Relaxed structures from a DFT study of Cu at the Σ9 (114)[1-10] symmetric tilt grain boundary in fcc Rh

They can include metastable forms and reference structures, such as a clean host or a free molecule. Learned potentials proposed many of the starting structures, and made any amorphous part.

A slab (CuRh216, net moment 4.1 μB), relaxed in r2SCAN with the first 32 atoms held:
217
Lattice="10.7498 0 0 5.3749 11.4019 0 0 0 37.09" pbc="T T F"
Rh 3.36 7.096 17.914
Rh 6.048 7.096 17.914
Rh 8.735 7.096 17.914
Rh 11.423 7.096 17.914
Rh 2.017 0.627 18.522
Rh 4.704 0.627 18.522
Rh 7.391 0.627 18.522
Rh 10.079 0.627 18.522
Rh 4.704 5.004 19.015
Rh 7.391 5.004 19.015
Rh 10.079 5.004 19.015
Rh 12.767 5.004 19.015
Rh 4.704 8.548 19.587
Rh 7.391 8.548 19.587
Rh 10.079 8.548 19.587
Rh 12.767 8.548 19.587
Rh 3.36 2.859 19.709
Rh 6.048 2.859 19.709
Rh 8.735 2.859 19.709
Rh 11.423 2.859 19.709
Rh 6.048 10.693 20.263
Rh 8.735 10.693 20.263
Rh 11.423 10.693 20.263
Rh 14.11 10.693 20.263
Rh 3.36 6.315 20.772
Rh 6.048 6.315 20.772
Rh 8.735 6.315 20.772
Rh 11.423 6.315 20.772
Rh 2.017 1.376 21.355
Rh 4.704 1.376 21.355
Rh 7.391 1.376 21.355
Rh 10.079 1.376 21.355
Rh 3.361 5.949 6.5
Rh 6.048 5.949 6.5
Rh 8.736 5.949 6.5
Rh 11.423 5.949 6.5
Rh 3.361 3.238 7.383
Rh 6.048 3.237 7.383
Rh 8.735 3.238 7.383
Rh 11.423 3.238 7.383
Rh 4.704 7.885 7.697
Rh 7.391 7.885 7.697
Rh 10.079 7.885 7.697
Rh 12.766 7.885 7.697
Rh 2.017 0.885 7.955
Rh 4.705 0.885 7.955
Rh 7.392 0.885 7.955
Rh 10.08 0.885 7.955
Rh 4.705 5.326 8.581
Rh 7.392 5.326 8.581
Rh 10.08 5.326 8.581
Rh 12.767 5.326 8.581
Rh 6.048 9.922 8.886
Rh 8.736 9.922 8.886
Rh 11.423 9.922 8.886
Rh 14.111 9.922 8.886
Rh 2.017 2.855 9.573
Rh 4.705 2.855 9.573
Rh 7.392 2.855 9.573
Rh 10.079 2.855 9.573
Rh 6.049 7.319 9.898
Rh 8.736 7.319 9.898
Rh 11.423 7.319 9.898
Rh 14.111 7.319 9.898
Rh 2.017 0.311 10.415
Rh 4.704 0.311 10.415
Rh 7.392 0.311 10.415
Rh 10.079 0.311 10.415
Rh 3.361 4.777 10.811
Rh 6.048 4.777 10.81
Rh 8.736 4.777 10.811
Rh 11.423 4.777 10.811
Rh 4.705 9.212 11.216
Rh 7.393 9.212 11.217
Rh 10.08 9.212 11.216
Rh 12.767 9.212 11.217
Rh 3.361 2.223 11.752
Rh 6.048 2.223 11.752
Rh 8.736 2.223 11.753
Rh 11.423 2.223 11.752
Rh 4.705 6.691 12.119
Rh 7.392 6.691 12.119
Rh 10.079 6.691 12.119
Rh 12.767 6.691 12.119
Rh 6.048 11.081 12.633
Rh 8.736 11.081 12.633
Rh 11.423 11.081 12.633
Rh 14.11 11.081 12.633
Rh 2.017 4.149 13.04
Rh 4.705 4.149 13.04
Rh 7.392 4.149 13.04
Rh 10.08 4.149 13.04
Rh 6.048 8.592 13.503
Rh 8.736 8.592 13.503
Rh 11.423 8.592 13.503
Rh 14.111 8.592 13.503
Rh 2.017 1.558 13.975
Rh 4.704 1.558 13.975
Rh 7.392 1.558 13.975
Rh 10.079 1.558 13.975
Rh 3.36 6.081 14.351
Rh 6.047 6.081 14.351
Rh 8.735 6.081 14.351
Rh 11.422 6.081 14.351
Rh 7.393 10.46 14.944
Rh 10.08 10.46 14.944
Rh 12.768 10.46 14.944
Rh 15.455 10.46 14.944
Rh 3.361 3.476 15.217
Rh 6.048 3.476 15.217
Rh 8.736 3.477 15.217
Rh 11.423 3.476 15.217
Rh 4.704 7.989 15.782
Rh 7.392 7.989 15.782
Rh 10.079 7.989 15.782
Rh 12.766 7.989 15.782
Rh 0.673 0.943 16.234
Rh 3.361 0.943 16.234
Rh 6.048 0.943 16.233
Rh 8.735 0.943 16.234
Rh 4.704 5.369 16.478
Rh 7.391 5.369 16.478
Rh 10.079 5.369 16.479
Rh 12.766 5.369 16.479
Rh 2.017 2.934 17.415
Rh 4.705 2.934 17.415
Rh 7.392 2.934 17.415
Rh 10.079 2.935 17.415
Rh 6.047 9.837 17.38
Rh 8.735 9.837 17.382
Rh 11.422 9.837 17.379
Rh 14.109 9.837 17.383
Rh 2.016 4.138 21.919
Rh 4.703 4.139 21.916
Rh 7.391 4.138 21.917
Rh 10.078 4.138 21.918
Rh 6.048 8.628 21.876
Rh 8.736 8.628 21.877
Rh 11.422 8.626 21.875
Rh 14.11 8.628 21.877
Rh 6.047 11.061 22.808
Rh 8.735 11.06 22.807
Rh 11.422 11.058 22.801
Rh 14.109 11.06 22.807
Rh 4.704 6.648 23.067
Rh 7.391 6.648 23.067
Rh 10.079 6.647 23.068
Rh 12.766 6.647 23.068
Rh 3.36 2.279 23.474
Rh 6.048 2.28 23.477
Rh 8.735 2.279 23.474
Rh 11.422 2.278 23.476
Rh 4.704 9.17 24.077
Rh 7.392 9.17 24.077
Rh 10.078 9.169 24.079
Rh 12.766 9.169 24.079
Rh 3.36 4.754 24.351
Rh 6.048 4.755 24.352
Rh 8.736 4.754 24.351
Rh 11.423 4.753 24.352
Rh 2.021 0.363 24.931
Rh 4.71 0.362 24.928
Rh 7.386 0.362 24.928
Rh 10.075 0.363 24.931
Rh 6.048 7.272 25.341
Rh 8.735 7.271 25.343
Rh 11.422 7.268 25.343
Rh 14.11 7.271 25.343
Rh 4.704 2.875 25.749
Rh 7.391 2.875 25.749
Rh 2.015 2.876 25.757
Rh 10.08 2.875 25.757
Rh 6.047 9.844 26.272
Rh 8.737 9.844 26.273
Rh 11.422 9.84 26.271
Rh 14.108 9.844 26.273
Rh 4.704 5.377 26.631
Rh 7.391 5.377 26.631
Rh 10.077 5.375 26.635
Rh 12.767 5.375 26.635
Rh 0.673 0.958 27.139
Rh 3.36 0.959 27.148
Rh 6.048 0.956 27.145
Rh 8.735 0.959 27.148
Rh 4.706 7.891 27.571
Rh 7.387 7.891 27.571
Rh 10.077 7.887 27.572
Rh 12.766 7.887 27.571
Rh 3.366 3.465 27.985
Rh 6.047 3.464 27.983
Rh 8.729 3.465 27.985
Rh 11.422 3.467 27.989
Rh 7.391 10.461 28.479
Rh 10.079 10.458 28.478
Rh 12.767 10.458 28.478
Rh 15.454 10.461 28.479
Rh 3.361 6.038 28.93
Rh 6.048 6.034 28.925
Rh 8.734 6.038 28.929
Rh 11.423 6.038 28.932
Rh 2.061 1.61 29.396
Rh 4.718 1.619 29.424
Rh 7.379 1.619 29.424
Rh 10.036 1.609 29.395
Rh 6.048 8.578 29.726
Rh 8.736 8.569 29.727
Rh 11.423 8.567 29.728
Rh 14.111 8.569 29.727
Rh 2.019 4.149 30.119
Rh 4.707 4.141 30.108
Rh 7.388 4.141 30.108
Rh 10.077 4.149 30.119
Rh 6.048 11.132 30.61
Rh 8.738 11.103 30.6
Rh 11.423 11.097 30.594
Rh 14.107 11.104 30.599
Cu 11.423 2.305 31.346
